Relaxed structures: F-43m SiC(110) on Fm-3m SrS(100)

4 cells of SiC(110) on 3 of SrS(100), with [1-10] along [001]; the film is strained by +3.9% and −2.1% in the plane and −0.8% along its normal. The learned potential PET-MAD placed the film on the substrate, for up to three pairs of terminations. DFT then relaxed up to 6 Å on each side of the interface, with the rest of the substrate held and the rest of the film rigid, and the same atoms of each slab alone.

The interface (48 C, 18 S, 48 Si and 18 Sr atoms), relaxed in r2SCAN+rVV10:
132
Lattice="4.2603 4.2603 0 -8.5205 4.2603 0 0 0 48" pbc="T T F"
S 0.004 0.003 6.857
Sr -2.126 2.133 6.903
S -4.257 4.264 6.857
S 0.004 4.264 6.857
Sr -6.387 6.393 6.903
Sr -2.126 6.393 6.903
Sr 0.005 0.004 9.845
Sr -4.255 4.264 9.845
Sr 0.005 4.264 9.845
S -2.127 2.134 9.86
S 2.133 2.134 9.86
S -2.127 6.395 9.86
S 0 0 12.867
Sr -2.13 2.13 12.867
Sr 2.13 2.13 12.867
S -4.26 4.26 12.867
S 0 4.26 12.867
Sr -2.13 6.39 12.867
Sr 0 0 15.88
S -2.13 2.13 15.88
S 2.13 2.13 15.88
Sr -4.26 4.26 15.88
Sr 0 4.26 15.88
S -2.13 6.39 15.88
Sr -2.084 2.082 18.909
Sr 2.115 2.144 18.851
S -0.063 4.322 18.875
Sr -2.156 6.415 18.876
S -4.234 8.492 18.853
S -4.224 4.223 18.979
S 2.037 2.22 21.629
S -1.976 1.972 21.939
Sr -4.34 4.337 21.93
Sr -0.04 4.297 21.866
Sr -4.223 8.48 22.017
S -2.151 6.408 22.277
Si -1.894 1.892 24.395
C -6.748 4.573 24.442
C -4.575 6.745 24.442
C -1.437 3.62 24.466
C 0.638 5.695 24.466
Si -2.79 7.047 24.476
Si 0.241 4.017 24.825
Si -5.096 5.094 24.786
C -0.932 0.929 25.812
Si 0.927 1.161 25.863
Si -4.393 2.242 25.928
C 1.248 3.01 25.95
Si 3.097 3.33 25.863
Si -2.245 4.391 25.928
C -1.968 6.226 25.943
C -4.096 4.094 25.961
Si -1.724 1.721 27.428
C -1.459 3.584 27.48
Si 0.41 3.848 27.513
C -6.802 4.657 27.461
Si -4.935 4.932 27.505
C 0.674 5.717 27.479
C -4.659 6.8 27.461
Si -2.791 7.049 27.46
C -0.927 0.924 28.97
Si 0.938 1.179 28.987
Si -4.382 2.249 28.995
C 1.213 3.045 29.006
Si 3.079 3.319 28.987
C -4.12 4.118 29
Si -2.251 4.38 28.995
C -1.99 6.248 28.988
Si -1.722 1.719 30.52
C -1.459 3.587 30.52
Si 0.408 3.849 30.52
C -6.784 4.652 30.52
Si -4.917 4.915 30.52
C 0.671 5.717 30.52
C -4.654 6.782 30.52
Si -2.787 7.045 30.52
C -0.927 0.924 32.046
Si 0.941 1.187 32.046
Si -4.385 2.252 32.046
C 1.203 3.054 32.046
Si 3.071 3.317 32.046
C -4.122 4.119 32.046
Si -2.255 4.382 32.046
C -1.992 6.25 32.046
Si -1.722 1.719 33.572
C -1.459 3.587 33.572
Si 0.408 3.849 33.572
C -6.784 4.652 33.572
Si -4.917 4.915 33.572
C 0.671 5.717 33.572
C -4.654 6.782 33.572
Si -2.787 7.045 33.572
C -0.927 0.924 35.097
Si 0.941 1.187 35.097
Si -4.385 2.252 35.097
C 1.203 3.054 35.097
Si 3.071 3.317 35.097
C -4.122 4.119 35.097
Si -2.255 4.382 35.097
C -1.992 6.25 35.097
Si -1.72 1.717 36.622
C -1.456 3.584 36.619
Si 0.411 3.847 36.622
C -6.782 4.649 36.619
Si -4.915 4.912 36.622
C 0.674 5.714 36.619
C -4.652 6.779 36.619
Si -2.785 7.043 36.622
C -0.93 0.926 38.147
Si 0.938 1.188 38.121
Si -4.387 2.253 38.121
C 1.2 3.057 38.147
Si 3.068 3.318 38.121
C -4.125 4.122 38.147
Si -2.257 4.383 38.121
C -1.995 6.252 38.147
Si -1.723 1.718 39.721
C -1.44 3.564 39.685
Si 0.407 3.848 39.721
C -6.765 4.629 39.685
Si -4.918 4.913 39.721
C 0.69 5.694 39.685
C -4.635 6.76 39.685
Si -2.788 7.043 39.721
Si 0.779 1.343 40.915
Si -4.546 2.408 40.915
Si 2.909 3.473 40.915
Si -2.416 4.538 40.915
C -0.896 0.889 41.152
C 1.234 3.02 41.152
C -4.091 4.085 41.152
C -1.961 6.215 41.152

The strained slab of F-43m SiC(110) alone (48 C and 48 Si atoms), relaxed in r2SCAN+rVV10:
96
Lattice="4.2603 4.2603 0 -8.5205 4.2603 0 0 0 30.24" pbc="T T F"
C -1.423 3.551 6.769
C -6.748 4.616 6.769
C 0.707 5.681 6.769
C -4.618 6.746 6.769
Si -1.864 1.862 6.988
Si 0.266 3.992 6.988
Si -5.059 5.057 6.987
Si -2.929 7.187 6.987
C -0.901 0.899 8.235
Si 0.946 1.182 8.196
Si -4.38 2.247 8.196
C 1.229 3.029 8.235
Si 3.076 3.312 8.196
C -4.096 4.094 8.234
Si -2.25 4.377 8.196
C -1.966 6.224 8.234
Si -1.728 1.727 9.793
C -1.465 3.594 9.779
Si 0.402 3.857 9.793
C -6.79 4.659 9.779
Si -4.923 4.922 9.793
C 0.665 5.724 9.78
C -4.66 6.789 9.78
Si -2.793 7.052 9.793
C -0.923 0.922 11.304
Si 0.945 1.185 11.3
Si -4.381 2.249 11.301
C 1.207 3.052 11.304
Si 3.075 3.315 11.301
C -4.118 4.117 11.304
Si -2.251 4.379 11.3
C -1.989 6.247 11.304
Si -1.721 1.72 12.831
C -1.458 3.587 12.831
Si 0.409 3.85 12.831
C -6.783 4.652 12.831
Si -4.916 4.915 12.831
C 0.672 5.717 12.831
C -4.653 6.783 12.831
Si -2.786 7.045 12.831
C -0.925 0.925 14.357
Si 0.942 1.187 14.357
Si -4.383 2.252 14.357
C 1.205 3.055 14.357
Si 3.072 3.317 14.357
C -4.121 4.12 14.357
Si -2.253 4.383 14.357
C -1.99 6.25 14.357
Si -1.721 1.72 15.883
C -1.458 3.587 15.883
Si 0.409 3.85 15.883
C -6.783 4.652 15.883
Si -4.916 4.915 15.883
C 0.672 5.717 15.883
C -4.653 6.783 15.883
Si -2.786 7.045 15.883
C -0.925 0.925 17.408
Si 0.942 1.187 17.409
Si -4.383 2.252 17.409
C 1.205 3.055 17.408
Si 3.072 3.317 17.409
C -4.121 4.12 17.408
Si -2.253 4.383 17.409
C -1.99 6.25 17.408
Si -1.718 1.718 18.933
C -1.455 3.584 18.93
Si 0.412 3.848 18.933
C -6.78 4.649 18.93
Si -4.914 4.913 18.933
C 0.675 5.714 18.93
C -4.65 6.78 18.93
Si -2.783 7.043 18.933
Si 0.939 1.189 20.432
Si -4.386 2.254 20.432
Si 3.07 3.319 20.432
Si -2.256 4.384 20.432
C -0.929 0.927 20.458
C 1.201 3.057 20.458
C -4.124 4.122 20.458
C -1.994 6.252 20.458
Si -1.722 1.719 22.032
C -1.439 3.565 21.996
Si 0.408 3.849 22.032
C -6.764 4.63 21.996
Si -4.917 4.914 22.032
C 0.691 5.695 21.996
C -4.634 6.76 21.996
Si -2.787 7.044 22.032
Si 0.78 1.344 23.226
Si -4.545 2.409 23.226
Si 2.91 3.474 23.226
Si -2.415 4.539 23.226
C -0.895 0.89 23.463
C 1.235 3.02 23.463
C -4.09 4.085 23.463
C -1.96 6.215 23.463
